Relaxed crystal structures

Ce4GeTe3 (I4/mmm), relaxed in r2SCAN+rVV10:
{"group": "I4/mmm", "cell": {"a": 6.35, "c": 12.726}, "sites": [["Ce", "4c", 0, 0.5, 0], ["Ce", "4e", 0, 0, 0.2366], ["Ge", "2a", 0, 0, 0], ["Te", "2b", 0, 0, 0.5], ["Te", "4d", 0, 0.5, 0.25]]}

La4RhTe3 (P2/c), relaxed in r2SCAN+rVV10:
{"group": "P2/c", "cell": {"a": 7.963, "b": 9.107, "c": 7.618, "beta": 108.92}, "sites": [["La", "4g", 0.2114, 0.1124, 0.0163], ["La", "4g", 0.2351, 0.3509, 0.4809], ["Rh", "2e", 0, 0.125, 0.25], ["Te", "2e", 0, 0.6198, 0.25], ["Te", "2f", 0.5, 0.3827, 0.25], ["Te", "2f", 0.5, 0.8775, 0.25]]}
